Relaxed structures: Pnma NiSi(001) on I41/amd YSi2(103)

9 cells of NiSi(001) on 4 of YSi2(103), with [010] along [3-1-1]; the film is strained by +1.0% and −3.8% in the plane and +2.2% along its normal. The learned potential PET-MAD placed the film on the substrate, for up to three pairs of terminations. DFT then relaxed up to 6 Å on each side of the interface, with the rest of the substrate held and the rest of the film rigid, and the same atoms of each slab alone.

The strained slab of Pnma NiSi(001) alone (90 Ni and 90 Si atoms), relaxed in r2SCAN+rVV10:
180
Lattice="1.9764 9.4018 0 -15.8109 0 0 0 0 26.88" pbc="T T F"
Si -13.839 3.939 6.705
Si -4.25 1.875 6.837
Si -7.924 5.975 6.909
Si -13.672 7.021 6.903
Si -8.017 9.174 6.861
Si -2.162 8.038 7.046
Si -3.072 4.892 7.071
Si -14.3 0.747 7.219
Si -8.637 2.797 7.202
Ni -5.661 0.268 7.478
Ni -10.663 1.808 7.523
Ni 0.24 2.647 7.492
Ni -5.025 3.857 7.533
Ni -9.782 4.76 7.515
Ni 0.589 5.538 7.536
Ni -4.109 6.886 7.518
Ni -9.448 7.582 7.503
Ni 1.489 9.092 7.487
Ni -3.071 0.334 8.069
Ni -8.304 0.783 8.083
Ni -2.67 2.947 8.118
Ni -12.702 5.33 8.131
Ni -6.92 7.595 8.117
Ni -11.989 8.098 8.067
Ni -13.115 2.356 8.178
Ni -7.401 4.272 8.284
Ni -1.76 6.224 8.273
Si -12.113 0.213 8.47
Si -6.405 2.205 8.511
Si 0.022 7.647 8.516
Si -0.746 4.209 8.747
Si -5.631 5.695 8.717
Si -1.165 1.381 8.787
Si -11.27 3.575 8.781
Si -10.733 6.327 8.816
Si -4.976 8.489 8.837
Si -4.766 0.399 9.578
Si -9.885 1.393 9.599
Si -4.244 3.499 9.617
Si -14.346 5.614 9.618
Si -8.587 7.723 9.603
Si -13.552 8.695 9.599
Si -14.814 2.49 9.666
Si -9.093 4.55 9.721
Si -3.41 6.632 9.714
Ni -13.624 0.547 10.244
Ni -2.9 1.64 10.327
Ni -7.938 2.573 10.258
Ni -12.974 3.804 10.318
Ni -2.29 4.657 10.316
Ni -7.256 5.89 10.31
Ni -12.382 6.785 10.323
Ni -1.519 7.947 10.268
Ni -6.659 8.932 10.335
Ni -11.153 0.058 10.944
Ni -5.445 2.106 10.94
Ni 0.94 7.389 10.941
Ni -0.344 1.071 10.956
Ni -10.464 3.161 10.971
Ni 0.266 4.232 10.983
Ni -4.775 5.268 10.975
Ni -9.805 6.346 10.987
Ni -4.076 8.447 10.979
Si -7.344 0.892 11.636
Si -12.389 1.954 11.584
Si -1.618 2.96 11.645
Si -6.681 4.021 11.568
Si -0.972 6.131 11.572
Si -5.995 7.192 11.642
Si -11.08 8.211 11.602
Si -0.3 9.276 11.625
Si -11.705 5.084 11.655
Si -14.537 0.757 12.484
Si -3.777 1.802 12.484
Si -8.827 2.847 12.484
Si -13.878 3.891 12.484
Si -3.118 4.936 12.484
Si -8.168 5.981 12.484
Si -13.219 7.025 12.484
Si -2.459 8.07 12.484
Si -7.51 9.115 12.484
Ni -5.686 0.561 13.133
Ni -10.737 1.606 13.133
Ni 0.023 2.651 13.133
Ni -5.027 3.695 13.133
Ni -10.078 4.74 13.133
Ni 0.682 5.785 13.133
Ni -4.369 6.829 13.133
Ni -9.419 7.874 13.133
Ni 1.341 8.918 13.133
Ni -3.16 0.038 13.817
Ni -8.211 1.082 13.817
Ni -13.261 2.127 13.817
Ni -2.501 3.172 13.817
Ni -7.552 4.216 13.817
Ni -12.602 5.261 13.817
Ni -1.842 6.306 13.817
Ni -6.893 7.35 13.817
Ni -11.944 8.395 13.817
Si -12.011 0.235 14.466
Si -1.25 1.28 14.466
Si -6.301 2.325 14.466
Si -11.352 3.369 14.466
Si -0.592 4.414 14.466
Si -5.642 5.459 14.466
Si -10.693 6.503 14.466
Si 0.067 7.548 14.466
Si -4.984 8.593 14.466
Si -4.804 0.381 15.316
Si -9.855 1.425 15.316
Si -14.905 2.47 15.316
Si -4.145 3.515 15.316
Si -9.196 4.559 15.316
Si -14.247 5.604 15.316
Si -3.486 6.649 15.316
Si -8.537 7.693 15.316
Si -13.588 8.738 15.316
Ni -13.658 0.578 15.981
Ni -2.898 1.623 15.981
Ni -7.949 2.667 15.981
Ni -12.999 3.712 15.981
Ni -2.239 4.757 15.981
Ni -7.29 5.801 15.981
Ni -12.341 6.846 15.981
Ni -1.58 7.891 15.981
Ni -6.631 8.935 15.981
Ni -11.118 0.053 16.628
Ni -0.357 1.097 16.628
Ni -5.408 2.142 16.628
Ni -10.459 3.186 16.628
Ni 0.301 4.231 16.628
Ni -4.749 5.276 16.628
Ni -9.8 6.32 16.628
Ni 0.96 7.365 16.628
Ni -4.09 8.41 16.628
Si -7.316 0.901 17.28
Si -12.367 1.946 17.28
Si -1.606 2.99 17.28
Si -6.657 4.035 17.28
Si -11.708 5.08 17.28
Si -0.948 6.124 17.28
Si -5.998 7.169 17.28
Si -11.049 8.213 17.28
Si -0.289 9.258 17.28
Si -14.539 0.759 18.201
Si -3.779 1.804 18.201
Si -8.83 2.848 18.201
Si -13.88 3.893 18.201
Si -3.12 4.938 18.201
Si -8.171 5.982 18.201
Si -13.222 7.027 18.201
Si -2.462 8.072 18.201
Si -7.512 9.116 18.201
Ni -5.663 0.559 18.754
Ni -10.714 1.604 18.754
Ni 0.046 2.648 18.754
Ni -5.005 3.693 18.754
Ni -10.055 4.737 18.754
Ni 0.705 5.782 18.754
Ni -4.346 6.827 18.754
Ni -9.396 7.871 18.754
Ni 1.364 8.916 18.754
Ni -3.093 0.027 19.432
Ni -8.143 1.071 19.432
Ni -13.194 2.116 19.432
Ni -2.434 3.161 19.432
Ni -7.485 4.205 19.432
Ni -12.535 5.25 19.432
Ni -1.775 6.294 19.432
Ni -6.826 7.339 19.432
Ni -11.877 8.384 19.432
Si -12.03 0.238 19.985
Si -1.27 1.283 19.985
Si -6.321 2.327 19.985
Si -11.372 3.372 19.985
Si -0.611 4.417 19.985
Si -5.662 5.461 19.985
Si -10.713 6.506 19.985
Si 0.047 7.551 19.985
Si -5.003 8.595 19.985
